Relaxed structures: I4/mmm Ba2SnO4(001) on I4/mmm Ca4P2O(001)

5 cells of Ba2SnO4(001) on 4 of Ca4P2O(001), with [120] along [010]; the film is strained by −3.2% and −3.2% in the plane and +2.7% along its normal. The learned potential PET-MAD placed the film on the substrate, for up to three pairs of terminations. DFT then relaxed up to 6 Å on each side of the interface, with the rest of the substrate held and the rest of the film rigid, and the same atoms of each slab alone.

The interface (30 Ba, 48 Ca, 72 O, 24 P and 15 Sn atoms), relaxed in r2SCAN+rVV10:
189
Lattice="8.9659 0 0 0 8.9659 0 0 0 53.76" pbc="T T F"
Ca 0.003 0.005 6.681
Ca 4.485 0.005 6.681
Ca 0.003 4.488 6.681
Ca 4.485 4.488 6.681
P 2.236 2.239 7.13
P 6.719 2.239 7.13
P 2.236 6.722 7.13
P 6.719 6.722 7.13
Ca 4.48 2.241 9.194
Ca 8.963 2.241 9.194
O -0.001 4.481 9.151
Ca 2.239 4.482 9.192
O 4.482 4.481 9.151
Ca 6.722 4.482 9.192
Ca 4.48 6.724 9.194
Ca 8.963 6.724 9.194
O -0.001 8.964 9.151
Ca 2.239 8.965 9.192
O 4.482 8.964 9.151
Ca 6.722 8.965 9.192
P 2.241 2.241 11.251
P 6.724 2.241 11.251
P 2.241 6.724 11.251
P 6.724 6.724 11.251
Ca 0 0 11.81
Ca 4.483 0 11.81
Ca 0 4.483 11.81
Ca 4.483 4.483 11.81
Ca 2.241 2.241 14.114
Ca 6.724 2.241 14.114
Ca 2.241 6.724 14.114
Ca 6.724 6.724 14.114
P 0 0 14.673
P 4.483 0 14.673
P 0 4.483 14.673
P 4.483 4.483 14.673
Ca 2.241 0 16.714
Ca 6.724 0 16.714
Ca 0 2.241 16.714
O 2.241 2.241 16.714
Ca 4.483 2.241 16.714
O 6.724 2.241 16.714
Ca 2.241 4.483 16.714
Ca 6.724 4.483 16.714
Ca 0 6.724 16.714
O 2.241 6.724 16.714
Ca 4.483 6.724 16.714
O 6.724 6.724 16.714
P 0 0 18.755
P 4.483 0 18.755
P 0 4.483 18.755
P 4.483 4.483 18.755
Ca 2.241 2.241 19.315
Ca 6.724 2.241 19.315
Ca 2.241 6.724 19.315
Ca 6.724 6.724 19.315
Ca 0 0 21.618
Ca 4.483 0 21.618
Ca 0 4.483 21.618
Ca 4.483 4.483 21.618
P 2.241 2.241 22.177
P 6.724 2.241 22.177
P 2.241 6.724 22.177
P 6.724 6.724 22.177
Ca 6.681 0.03 24.121
Ca 6.766 4.456 24.126
Ca 4.453 6.685 24.125
Ca 0.028 6.77 24.122
O 8.912 0.035 24.213
O 0.029 4.538 24.232
O 4.532 4.456 24.24
O 4.45 8.917 24.221
Ca 2.199 0.036 24.311
Ca 4.443 2.204 24.32
Ca 0.038 2.283 24.328
Ca 2.277 4.441 24.335
P 6.72 6.746 26.193
P 6.714 2.262 26.254
P 2.253 6.716 26.254
P 2.25 2.205 26.378
Ca 8.382 0.157 26.873
Ca 5.029 4.381 26.853
Ca 0.11 5.089 26.875
Ca 4.332 8.442 26.851
O 7.82 0.383 29.195
O 5.578 4.198 29.192
O 0.306 5.654 29.193
O 4.122 7.898 29.193
Ba 4.853 1.58 29.329
Ba 8.523 3.009 29.336
Ba 2.935 4.954 29.334
Ba 1.507 8.629 29.328
Ba 6.694 6.777 29.39
O 2.205 2.312 29.508
O 6.695 2.296 31.202
O 2.211 6.785 31.201
Sn 7.614 0.483 31.337
Sn 5.776 4.109 31.337
Sn 0.399 5.863 31.336
Sn 4.025 7.701 31.337
O 7.572 4.963 31.354
O 4.875 5.902 31.353
O 8.51 7.656 31.357
O 5.817 8.599 31.356
O 3.098 0.486 31.46
O 0.397 1.412 31.468
Sn 2.211 2.302 31.495
O 4.027 3.185 31.471
O 1.325 4.116 31.479
Ba 4.929 1.394 33.39
Ba 8.458 3.204 33.391
Ba 3.116 5.019 33.392
Ba 6.695 6.782 33.382
Ba 1.306 8.548 33.39
O 7.557 0.508 33.457
O 5.833 4.089 33.457
O 0.42 5.923 33.459
O 4 7.646 33.456
O 2.212 2.296 33.555
O 4.897 1.404 36.065
O 8.484 3.197 36.065
O 3.104 4.991 36.065
O 6.691 6.784 36.065
O 1.311 8.577 36.065
Ba 7.589 0.509 36.158
Ba 2.21 2.302 36.158
Ba 5.796 4.095 36.158
Ba 0.417 5.888 36.158
Ba 4.003 7.681 36.158
O 3.105 0.508 38.178
O 0.414 1.405 38.177
Sn 4.898 1.405 38.178
O 6.691 2.301 38.178
O 4 3.198 38.177
Sn 8.484 3.198 38.178
O 1.312 4.095 38.178
Sn 3.105 4.991 38.178
O 7.587 4.991 38.177
O 4.898 5.888 38.178
O 2.207 6.784 38.177
Sn 6.691 6.784 38.178
O 8.484 7.681 38.178
Sn 1.311 8.578 38.178
O 5.794 8.577 38.177
Ba 7.588 0.509 40.196
Ba 2.209 2.302 40.196
Ba 5.795 4.095 40.196
Ba 0.416 5.888 40.196
Ba 4.002 7.681 40.196
O 4.897 1.404 40.292
O 8.483 3.198 40.292
O 3.104 4.991 40.292
O 6.69 6.784 40.292
O 1.31 8.577 40.292
O 7.587 0.51 42.868
O 2.208 2.304 42.868
O 5.794 4.097 42.868
O 0.414 5.89 42.868
O 4.001 7.683 42.868
Ba 4.897 1.405 42.964
Ba 8.483 3.198 42.964
Ba 3.104 4.991 42.964
Ba 6.69 6.784 42.964
Ba 1.311 8.577 42.964
O 3.104 0.508 44.978
Sn 7.587 0.508 44.98
O 0.414 1.405 44.979
Sn 2.208 2.302 44.98
O 6.69 2.301 44.978
O 4.001 3.198 44.979
O 1.311 4.094 44.978
Sn 5.794 4.095 44.98
O 7.587 4.991 44.979
Sn 0.414 5.888 44.98
O 4.897 5.888 44.978
O 2.207 6.784 44.979
Sn 4.001 7.681 44.98
O 8.483 7.681 44.978
O 5.794 8.578 44.979
Ba 4.9 1.404 46.999
Ba 8.487 3.197 46.999
Ba 3.107 4.991 46.999
Ba 6.694 6.784 46.999
Ba 1.314 8.577 46.999
O 7.585 0.507 47.056
O 2.206 2.3 47.056
O 5.792 4.093 47.056
O 0.413 5.887 47.056
O 3.999 7.68 47.056

The strained slab of I4/mmm Ba2SnO4(001) alone (30 Ba, 60 O and 15 Sn atoms), relaxed in r2SCAN+rVV10:
105
Lattice="8.9659 0 0 0 8.9659 0 0 0 32" pbc="T T F"
O 7.576 0.529 7.117
O 2.197 2.321 7.117
O 5.784 4.115 7.117
O 0.403 5.908 7.116
O 3.99 7.702 7.117
Ba 4.888 1.425 7.187
Ba 8.474 3.219 7.187
Ba 3.095 5.012 7.187
Ba 6.682 6.805 7.187
Ba 1.302 8.599 7.187
O 3.094 0.529 9.197
Sn 7.577 0.529 9.194
O 0.404 1.425 9.196
Sn 2.197 2.322 9.194
O 6.68 2.322 9.197
O 3.99 3.219 9.196
O 1.301 4.115 9.195
Sn 5.784 4.115 9.194
O 7.577 5.012 9.197
Sn 0.404 5.908 9.194
O 4.887 5.908 9.195
O 2.197 6.805 9.195
Sn 3.991 7.702 9.194
O 8.473 7.702 9.196
O 5.784 8.598 9.197
Ba 4.887 1.426 11.215
Ba 8.474 3.219 11.215
Ba 3.094 5.012 11.215
Ba 6.681 6.805 11.215
Ba 1.301 8.598 11.215
O 7.577 0.529 11.304
O 2.197 2.323 11.304
O 5.783 4.116 11.304
O 0.405 5.908 11.303
O 3.99 7.701 11.304
O 4.886 1.425 13.887
O 8.472 3.218 13.887
O 3.092 5.011 13.887
O 6.679 6.805 13.887
O 1.299 8.598 13.887
Ba 7.577 0.529 13.98
Ba 2.198 2.322 13.98
Ba 5.784 4.116 13.98
Ba 0.405 5.909 13.98
Ba 3.991 7.702 13.98
O 3.093 0.529 16
O 0.402 1.425 15.999
Sn 4.886 1.426 16
O 6.679 2.322 16
O 3.989 3.219 15.999
Sn 8.472 3.219 16
O 1.3 4.115 16
Sn 3.093 5.012 16
O 7.575 5.012 15.999
O 4.886 5.908 16
O 2.195 6.805 15.999
Sn 6.679 6.805 16
O 8.473 7.702 16
Sn 1.3 8.598 16
O 5.782 8.598 15.999
Ba 7.577 0.529 18.018
Ba 2.197 2.322 18.018
Ba 5.784 4.116 18.018
Ba 0.404 5.909 18.018
Ba 3.99 7.702 18.018
O 4.885 1.425 18.115
O 8.471 3.218 18.115
O 3.092 5.011 18.115
O 6.678 6.805 18.115
O 1.299 8.598 18.115
O 7.575 0.531 20.691
O 2.196 2.324 20.691
O 5.782 4.117 20.691
O 0.403 5.911 20.691
O 3.989 7.704 20.691
Ba 4.885 1.425 20.787
Ba 8.472 3.219 20.787
Ba 3.092 5.012 20.787
Ba 6.679 6.805 20.787
Ba 1.299 8.598 20.787
O 3.092 0.529 22.801
Sn 7.575 0.529 22.802
O 0.402 1.426 22.802
Sn 2.196 2.322 22.802
O 6.678 2.322 22.801
O 3.989 3.219 22.802
O 1.299 4.115 22.801
Sn 5.782 4.115 22.802
O 7.575 5.012 22.802
Sn 0.403 5.909 22.802
O 4.885 5.908 22.801
O 2.196 6.805 22.802
Sn 3.989 7.702 22.802
O 8.472 7.701 22.801
O 5.782 8.598 22.802
Ba 4.889 1.425 24.822
Ba 8.475 3.218 24.822
Ba 3.095 5.011 24.822
Ba 6.682 6.804 24.822
Ba 1.302 8.598 24.822
O 7.574 0.528 24.879
O 2.194 2.321 24.879
O 5.78 4.114 24.879
O 0.401 5.907 24.879
O 3.987 7.7 24.879
